Relaxed crystal structures

Pr4Ni3O10 (I4/mmm), relaxed in r2SCAN:
{"group": "I4/mmm", "cell": {"a": 3.804, "c": 27.758}, "sites": [["Pr", "4e", 0, 0, 0.4331], ["Pr", "4e", 0, 0, 0.302], ["Ni", "2a", 0, 0, 0], ["Ni", "4e", 0, 0, 0.1395], ["O", "4c", 0, 0.5, 0], ["O", "4e", 0, 0, 0.0684], ["O", "8g", 0, 0.5, 0.1392], ["O", "4e", 0, 0, 0.2163]]}

BaPrNi2O6 (R-3), relaxed in r2SCAN:
{"group": "R-3", "cell": {"a": 5.543, "c": 27.038}, "sites": [["Ba", "6c", 0, 0, 0.1262], ["Pr", "6c", 0, 0, 0.2944], ["Ni", "3a", 0, 0, 0], ["Ni", "3b", 0, 0, 0.5], ["Ni", "6c", 0, 0, 0.4104], ["O", "18f", 0.2378, 0.3544, 0.0372], ["O", "18f", 0.466, 0.9657, 0.122]]}

PrNi3O6 (C2), relaxed in r2SCAN:
{"group": "C2", "cell": {"a": 5.067, "b": 8.569, "c": 5.849, "beta": 107.77}, "sites": [["Pr", "2b", 0, 0, 0.5], ["Ni", "2a", 0, 0.1566, 0], ["Ni", "2a", 0, 0.4915, 0], ["Ni", "2a", 0, 0.8227, 0], ["O", "4c", 0.2176, 0.9771, 0.1907], ["O", "4c", 0.2415, 0.3319, 0.1769], ["O", "4c", 0.2113, 0.6573, 0.1808]]}

PrNiTeO6 (P-31c), relaxed in r2SCAN:
{"group": "P-31c", "cell": {"a": 5.094, "c": 10.381}, "sites": [["Pr", "2b", 0, 0, 0], ["Ni", "2c", "1/3", "2/3", 0.25], ["Te", "2d", "2/3", "1/3", 0.25], ["O", "12i", 0.0036, 0.374, 0.6456]]}

PrNiTeO6 (C2), relaxed in r2SCAN:
{"group": "I2", "cell": {"a": 5.083, "b": 8.882, "c": 10.36, "beta": 90.33}, "sites": [["Pr", "4c", 0.0013, 0, 0.2514], ["Ni", "2a", 0, 0.3306, 0], ["Ni", "2b", 0, 0.3343, 0.5], ["Te", "2a", 0, 0.667, 0], ["Te", "2b", 0, 0.664, 0.5], ["O", "4c", 0.8812, 0.5128, 0.111], ["O", "4c", 0.8069, 0.1732, 0.106], ["O", "4c", 0.3282, 0.3031, 0.1108], ["O", "4c", 0.87, 0.4904, 0.6], ["O", "4c", 0.8205, 0.1912, 0.6012], ["O", "4c", 0.3092, 0.3186, 0.5998]]}

SrPrNiO4 (Cmmm), relaxed in r2SCAN:
{"group": "Cmmm", "cell": {"a": 12.363, "b": 5.396, "c": 5.362}, "sites": [["Pr", "4g", 0.3619, 0, 0], ["Sr", "4h", 0.1397, 0, 0.5], ["Ni", "2a", 0, 0, 0], ["Ni", "2c", 0.5, 0, 0.5], ["O", "4g", 0.1702, 0, 0], ["O", "4h", 0.3427, 0, 0.5], ["O", "8n", 0, 0.2624, 0.2467]]}

Pr2NiScO6 (P21/c), relaxed in r2SCAN:
{"group": "P2_1/c", "cell": {"a": 7.762, "b": 5.51, "c": 5.753, "beta": 91.41}, "sites": [["Pr", "4e", 0.2395, 0.0121, 0.4411], ["Ni", "2a", 0, 0, 0], ["Sc", "2b", 0.5, 0, 0], ["O", "4e", 0.0437, 0.2217, 0.6941], ["O", "4e", 0.2365, 0.5816, 0.5199], ["O", "4e", 0.4548, 0.195, 0.6965]]}

PrNiTeO6 (P21/c), relaxed in r2SCAN:
{"group": "P2_1/c", "cell": {"a": 5.12, "b": 8.749, "c": 10.253, "beta": 88.52}, "sites": [["Pr", "4e", 0.7741, 0.7163, -0.0044], ["Ni", "4e", 0.7145, 0.0781, 0.2512], ["Te", "4e", 0.7742, 0.4121, 0.2681], ["O", "4e", 0.6123, 0.2578, 0.373], ["O", "4e", 0.5197, 0.9395, 0.3484], ["O", "4e", 0.016, 0.0334, 0.3568], ["O", "4e", 0.8767, 0.2374, 0.1614], ["O", "4e", 0.9205, 0.9201, 0.1329], ["O", "4e", 0.4038, 0.0811, 0.1491]]}

PrNiTeO6 (Pna21), relaxed in r2SCAN:
{"group": "Pna2_1", "cell": {"a": 10.77, "b": 5.45, "c": 7.36}, "sites": [["Pr", "4a", 0.4571, 0.0402, 0.25], ["Ni", "4a", 0.3626, 0.5492, 0.5007], ["Te", "4a", 0.3566, 0.5427, 0.9963], ["O", "4a", 0.2946, 0.8747, 0.45], ["O", "4a", 0.2939, 0.8575, 0.0536], ["O", "4a", 0.5363, 0.7363, 0.4597], ["O", "4a", 0.522, 0.7103, 0.035], ["O", "4a", 0.6264, 0.348, 0.2469], ["O", "4a", 0.3554, 0.4427, 0.2491]]}

Pr2NiGaO6 (P-1), relaxed in r2SCAN:
{"group": "P-1", "cell": {"a": 5.464, "b": 5.445, "c": 7.688, "alpha": 89.79, "beta": 90.07, "gamma": 89.94}, "sites": [["Pr", "2i", 0.9967, 0.0303, 0.2454], ["Pr", "2i", 0.51, 0.5327, 0.2451], ["Ni", "1d", 0.5, 0, 0], ["Ni", "1c", 0, 0.5, 0], ["Ga", "1f", 0.5, 0, 0.5], ["Ga", "1g", 0, 0.5, 0.5], ["O", "2i", 0.0724, 0.4907, 0.241], ["O", "2i", 0.4327, 0.9895, 0.251], ["O", "2i", 0.7332, 0.2816, 0.038], ["O", "2i", 0.217, 0.2309, 0.9623], ["O", "2i", 0.7224, 0.2829, 0.4626], ["O", "2i", 0.2171, 0.2208, 0.5364]]}

BaPrNiO4 (Cmmm), relaxed in r2SCAN:
{"group": "Cmmm", "cell": {"a": 12.646, "b": 5.532, "c": 5.456}, "sites": [["Pr", "4g", 0.3641, 0, 0], ["Ba", "4h", 0.1431, 0, 0.5], ["Ni", "2a", 0, 0, 0], ["Ni", "2c", 0.5, 0, 0.5], ["O", "4g", 0.172, 0, 0], ["O", "4h", 0.349, 0, 0.5], ["O", "8n", 0, 0.271, 0.2392]]}

BaPrNiO4 (P4/nmm), relaxed in r2SCAN:
{"group": "P4/nmm", "origin": 2, "cell": {"a": 3.93, "c": 13.121}, "sites": [["Pr", "2c", 0.25, 0.25, 0.9024], ["Ba", "2c", 0.25, 0.25, 0.6118], ["Ni", "2c", 0.25, 0.25, 0.2593], ["O", "2a", 0.75, 0.25, 0], ["O", "4f", 0.75, 0.25, 0.2353], ["O", "2c", 0.25, 0.25, 0.4046]]}

BaPrNiO4 (Amm2), relaxed in r2SCAN:
{"group": "Amm2", "cell": {"a": 5.496, "b": 5.491, "c": 12.63}, "sites": [["Pr", "2a", 0, 0, 0.6367], ["Pr", "2b", 0.5, 0, 0.137], ["Ba", "2a", 0, 0, 0.3578], ["Ba", "2b", 0.5, 0, 0.8573], ["Ni", "2a", 0, 0, -0.0026], ["Ni", "2b", 0.5, 0, 0.502], ["O", "2a", 0, 0, 0.1568], ["O", "2a", 0, 0, 0.8263], ["O", "2b", 0.5, 0, 0.6538], ["O", "2b", 0.5, 0, 0.3374], ["O", "8f", 0.2578, 0.254, 0.0135]]}
